Relaxed structures from a DFT study of the aqueous cleavage of the Si-C bond of SiF3-CH3 (a cluster model of a low-k organosilicate) by HF; 3 further explicit waters

They can include metastable forms and fragments. Learned potentials proposed many of the starting structures.

The reactants' complex (1 C, 4 F, 10 H, 3 O and 1 Si atoms, singlet), relaxed in B3LYP-D4 in a continuum of water:
19
pbc="F F F"
F -1.473 3.332 -0.183
Si -0.492 2.079 -0.371
F -0.128 2.09 -1.928
F -1.428 0.804 -0.143
C 0.947 2.174 0.732
F -1.378 -2.418 1.329
O 1.023 -0.807 -1.106
O 0.767 -1.32 1.503
O -1.272 -2.293 -1.469
H 1.653 1.361 0.517
H 1.456 3.141 0.593
H 0.618 2.096 1.781
H -0.482 -1.939 1.444
H 0.224 -1.329 -1.366
H 1.769 -1.245 -1.543
H 0.716 -0.486 1.997
H 0.967 -1.068 0.556
H -2.017 -1.787 -1.829
H -1.47 -2.385 -0.514

The products' complex (1 C, 4 F, 10 H, 3 O and 1 Si atoms, singlet), relaxed in B3LYP-D4 in a continuum of water:
19
pbc="F F F"
F 0.407 -0.386 2.394
Si -0.959 -0.95 1.706
F -0.023 -1.851 0.612
F -1.89 -0.052 2.786
C 1.504 1.933 0.178
F -1.562 -2.337 2.314
O 1.247 -1.2 -1.705
O -0.924 -0.004 -2.012
O -1.688 -0.186 0.401
H 0.487 1.648 -0.125
H 1.88 2.721 -0.491
H 1.488 2.304 1.213
H 2.16 1.053 0.117
H 1.986 -0.581 -1.586
H -1.288 -0.082 -1.046
H 0.018 -0.483 -1.988
H 1.024 -1.517 -0.804
H -1.512 -0.509 -2.602
H -2.354 0.48 0.637

An intermediate (1 C, 4 F, 10 H, 3 O and 1 Si atoms, singlet), relaxed in B3LYP-D4 in a continuum of water:
19
pbc="F F F"
F 1.229 0.934 0.764
Si 1.266 0.289 -0.76
F 2.838 -0.271 -0.462
F 0.755 -1.28 -0.883
C 1.686 1.31 -2.252
F -0.44 0.748 -0.887
O -0.692 0.605 2.83
O -1.341 -2.611 0.493
O -2.086 -0.194 0.848
H 1.111 0.948 -3.121
H 2.755 1.284 -2.5
H 1.383 2.356 -2.085
H -1.931 -3.151 -0.058
H 0.095 0.868 2.315
H -1.006 1.418 3.257
H -1.616 0.121 1.711
H -0.57 -2.408 -0.073
H -1.553 0.235 0.113
H -1.884 -1.201 0.748

An intermediate (1 C, 4 F, 10 H, 3 O and 1 Si atoms, singlet), relaxed in B3LYP-D4 in a continuum of water:
19
pbc="F F F"
F 0.984 -2.367 1.69
Si 1.501 -1.5 0.412
F 1.451 -2.216 -1.051
F 3.091 -1.949 0.658
C 1.674 0.337 0.545
F -1.846 0.217 1.859
O -1.036 0.391 -1.937
O -0.466 -1.298 0.085
O -1.966 1.912 0.147
H 1.323 0.818 -0.381
H 2.715 0.638 0.73
H 1.043 0.714 1.365
H -1.899 0.971 1.164
H -0.253 0.703 -2.42
H -1.679 0.138 -2.62
H -0.967 -0.876 0.821
H -0.685 -0.757 -0.721
H -1.62 1.468 -0.668
H -1.366 2.655 0.321
